Relaxed crystal structures

Zr31CdGa16 (Fmm2), relaxed in r2SCAN:
{"group": "Fmm2", "cell": {"a": 10.859, "b": 18.924, "c": 19.007}, "sites": [["Zr", "4a", 0, 0, 0], ["Zr", "4a", 0, 0, 0.1535], ["Zr", "4a", 0, 0, 0.4966], ["Zr", "8b", 0.25, 0.25, 0.1501], ["Zr", "8b", 0.25, 0.25, 0.499], ["Zr", "8c", 0, 0.076, 0.3268], ["Zr", "8c", 0, 0.079, 0.8273], ["Zr", "8c", 0, 0.1726, 0.0768], ["Zr", "8c", 0, 0.1727, 0.577], ["Zr", "8c", 0, 0.2486, 0.249], ["Zr", "8c", 0, 0.2499, 0.4039], ["Zr", "8d", 0.2483, 0, 0.9035], ["Zr", "8d", 0.2498, 0, 0.2493], ["Zr", "16e", 0.2476, 0.0775, 0.0765], ["Zr", "16e", 0.249, 0.1721, 0.3277], ["Cd", "4a", 0, 0, 0.6565], ["Ga", "16e", 0.1244, 0.1242, 0.4525], ["Ga", "16e", 0.1241, 0.1251, 0.9521], ["Ga", "16e", 0.1254, 0.1244, 0.2014], ["Ga", "16e", 0.1263, 0.1277, 0.7029]]}

LiZr31Ga16 (Fmm2), relaxed in r2SCAN:
{"group": "Fmm2", "cell": {"a": 10.889, "b": 18.873, "c": 18.987}, "sites": [["Li", "4a", 0, 0, 0], ["Zr", "4a", 0, 0, 0.1617], ["Zr", "4a", 0, 0, 0.5084], ["Zr", "4a", 0, 0, 0.6627], ["Zr", "8b", 0.25, 0.25, 0.0109], ["Zr", "8b", 0.25, 0.25, 0.1628], ["Zr", "8c", 0, 0.0761, 0.335], ["Zr", "8c", 0, 0.079, 0.8344], ["Zr", "8c", 0, 0.1729, 0.0852], ["Zr", "8c", 0, 0.173, 0.5854], ["Zr", "8c", 0, 0.2497, 0.2585], ["Zr", "8c", 0, 0.2496, 0.4133], ["Zr", "8d", 0.2486, 0, 0.4126], ["Zr", "8d", 0.2485, 0, 0.7579], ["Zr", "16e", 0.245, 0.0778, 0.5859], ["Zr", "16e", 0.2495, 0.1721, 0.335], ["Ga", "16e", 0.1243, 0.124, 0.2094], ["Ga", "16e", 0.1243, 0.1244, 0.9609], ["Ga", "16e", 0.1241, 0.1255, 0.7103], ["Ga", "16e", 0.1248, 0.1248, 0.4603]]}

Zr31AgGa16 (Fmm2), relaxed in r2SCAN:
{"group": "Fmm2", "cell": {"a": 10.859, "b": 18.861, "c": 19.004}, "sites": [["Zr", "4a", 0, 0, 0], ["Zr", "4a", 0, 0, 0.1534], ["Zr", "4a", 0, 0, 0.502], ["Zr", "8b", 0.25, 0.25, 0.1509], ["Zr", "8b", 0.25, 0.25, 0.4997], ["Zr", "8c", 0, 0.0759, 0.3269], ["Zr", "8c", 0, 0.0787, 0.8279], ["Zr", "8c", 0, 0.1726, 0.077], ["Zr", "8c", 0, 0.1729, 0.577], ["Zr", "8c", 0, 0.2487, 0.249], ["Zr", "8c", 0, 0.2496, 0.4039], ["Zr", "8d", 0.248, 0, 0.9042], ["Zr", "8d", 0.2492, 0, 0.7492], ["Zr", "16e", 0.247, 0.0776, 0.0766], ["Zr", "16e", 0.2495, 0.1718, 0.3274], ["Ag", "4a", 0, 0, 0.6581], ["Ga", "16e", 0.1241, 0.1237, 0.4527], ["Ga", "16e", 0.1239, 0.1253, 0.702], ["Ga", "16e", 0.1241, 0.1254, 0.9523], ["Ga", "16e", 0.1256, 0.1241, 0.2016]]}

Zr31InGa16 (Fmm2), relaxed in r2SCAN:
{"group": "Fmm2", "cell": {"a": 10.853, "b": 18.972, "c": 18.994}, "sites": [["Zr", "4a", 0, 0, 0], ["Zr", "4a", 0, 0, 0.1534], ["Zr", "4a", 0, 0, 0.495], ["Zr", "8b", 0.25, 0.25, 0.1493], ["Zr", "8b", 0.25, 0.25, 0.4984], ["Zr", "8c", 0, 0.0761, 0.3264], ["Zr", "8c", 0, 0.0788, 0.8265], ["Zr", "8c", 0, 0.1723, 0.0765], ["Zr", "8c", 0, 0.1731, 0.5766], ["Zr", "8c", 0, 0.2484, 0.2488], ["Zr", "8c", 0, 0.2499, 0.9038], ["Zr", "8d", 0.2485, 0, 0.9031], ["Zr", "8d", 0.2497, 0, 0.249], ["Zr", "16e", 0.2489, 0.0773, 0.0764], ["Zr", "16e", 0.2486, 0.1723, 0.3278], ["In", "4a", 0, 0, 0.6556], ["Ga", "16e", 0.1242, 0.1243, 0.4521], ["Ga", "16e", 0.1242, 0.1247, 0.9519], ["Ga", "16e", 0.1255, 0.1245, 0.2011], ["Ga", "16e", 0.1278, 0.1295, 0.7032]]}

MgZr31Ga16 (Fmm2), relaxed in r2SCAN:
{"group": "Fmm2", "cell": {"a": 10.883, "b": 18.918, "c": 19.006}, "sites": [["Mg", "4a", 0, 0, 0], ["Zr", "4a", 0, 0, 0.1636], ["Zr", "4a", 0, 0, 0.5052], ["Zr", "4a", 0, 0, 0.6594], ["Zr", "8b", 0.25, 0.25, 0.0085], ["Zr", "8b", 0.25, 0.25, 0.16], ["Zr", "8c", 0, 0.0764, 0.3321], ["Zr", "8c", 0, 0.0788, 0.8318], ["Zr", "8c", 0, 0.1723, 0.082], ["Zr", "8c", 0, 0.1728, 0.5823], ["Zr", "8c", 0, 0.2494, 0.4102], ["Zr", "8c", 0, 0.25, 0.2553], ["Zr", "8d", 0.2479, 0, 0.409], ["Zr", "8d", 0.2488, 0, 0.7555], ["Zr", "16e", 0.2469, 0.0772, 0.5827], ["Zr", "16e", 0.2491, 0.1725, 0.3316], ["Ga", "16e", 0.1242, 0.1251, 0.7071], ["Ga", "16e", 0.1247, 0.1245, 0.2066], ["Ga", "16e", 0.1249, 0.1249, 0.4575], ["Ga", "16e", 0.1266, 0.1264, 0.9566]]}

HfZr31Ga16 (Fmm2), relaxed in r2SCAN:
{"group": "Fmm2", "cell": {"a": 10.869, "b": 18.933, "c": 18.967}, "sites": [["Hf", "4a", 0, 0, 0], ["Zr", "4a", 0, 0, 0.1558], ["Zr", "4a", 0, 0, 0.501], ["Zr", "4a", 0, 0, 0.6552], ["Zr", "8b", 0.25, 0.25, 0.0013], ["Zr", "8b", 0.25, 0.25, 0.1549], ["Zr", "8c", 0, 0.0771, 0.3283], ["Zr", "8c", 0, 0.0769, 0.8281], ["Zr", "8c", 0, 0.1725, 0.0781], ["Zr", "8c", 0, 0.1728, 0.5781], ["Zr", "8c", 0, 0.25, 0.4053], ["Zr", "8c", 0, 0.2499, 0.7511], ["Zr", "8d", 0.2498, 0, 0.2514], ["Zr", "8d", 0.2497, 0, 0.9048], ["Zr", "16e", 0.2487, 0.0764, 0.078], ["Zr", "16e", 0.25, 0.1731, 0.3282], ["Ga", "16e", 0.1251, 0.1251, 0.2033], ["Ga", "16e", 0.1253, 0.1249, 0.4532], ["Ga", "16e", 0.1252, 0.1249, 0.7029], ["Ga", "16e", 0.1248, 0.1247, 0.953]]}

Zr31NbGa16 (Fmm2), relaxed in r2SCAN:
{"group": "Fmm2", "cell": {"a": 10.856, "b": 18.899, "c": 18.942}, "sites": [["Zr", "4a", 0, 0, 0], ["Zr", "4a", 0, 0, 0.1523], ["Zr", "4a", 0, 0, 0.5031], ["Zr", "8b", 0.25, 0.25, 0.1535], ["Zr", "8b", 0.25, 0.25, 0.4996], ["Zr", "8c", 0, 0.0764, 0.8263], ["Zr", "8c", 0, 0.0766, 0.3258], ["Zr", "8c", 0, 0.1732, 0.0761], ["Zr", "8c", 0, 0.1728, 0.5761], ["Zr", "8c", 0, 0.2498, 0.2492], ["Zr", "8c", 0, 0.2499, 0.403], ["Zr", "8d", 0.2474, 0, 0.748], ["Zr", "8d", 0.2494, 0, 0.9036], ["Zr", "16e", 0.2479, 0.0768, 0.5767], ["Zr", "16e", 0.2494, 0.1723, 0.8257], ["Nb", "4a", 0, 0, 0.6534], ["Ga", "16e", 0.1221, 0.1234, 0.7005], ["Ga", "16e", 0.1252, 0.1245, 0.2008], ["Ga", "16e", 0.1248, 0.1246, 0.451], ["Ga", "16e", 0.1251, 0.1251, 0.9514]]}

Zr31ReGa16 (Fmm2), relaxed in r2SCAN:
{"group": "Fmm2", "cell": {"a": 10.831, "b": 18.801, "c": 18.95}, "sites": [["Zr", "4a", 0, 0, 0], ["Zr", "4a", 0, 0, 0.1512], ["Zr", "4a", 0, 0, 0.5088], ["Zr", "8b", 0.25, 0.25, 0.1527], ["Zr", "8b", 0.25, 0.25, 0.4998], ["Zr", "8c", 0, 0.0764, 0.3252], ["Zr", "8c", 0, 0.0766, 0.8265], ["Zr", "8c", 0, 0.1722, 0.5758], ["Zr", "8c", 0, 0.1732, 0.0759], ["Zr", "8c", 0, 0.2496, 0.2482], ["Zr", "8c", 0, 0.2496, 0.4026], ["Zr", "8d", 0.2454, 0, 0.7469], ["Zr", "8d", 0.2483, 0, 0.9038], ["Zr", "16e", 0.2477, 0.0768, 0.5766], ["Zr", "16e", 0.2491, 0.1716, 0.8252], ["Re", "4a", 0, 0, 0.6547], ["Ga", "16e", 0.1194, 0.121, 0.6994], ["Ga", "16e", 0.1244, 0.1239, 0.4509], ["Ga", "16e", 0.125, 0.1253, 0.9515], ["Ga", "16e", 0.1257, 0.1239, 0.2002]]}
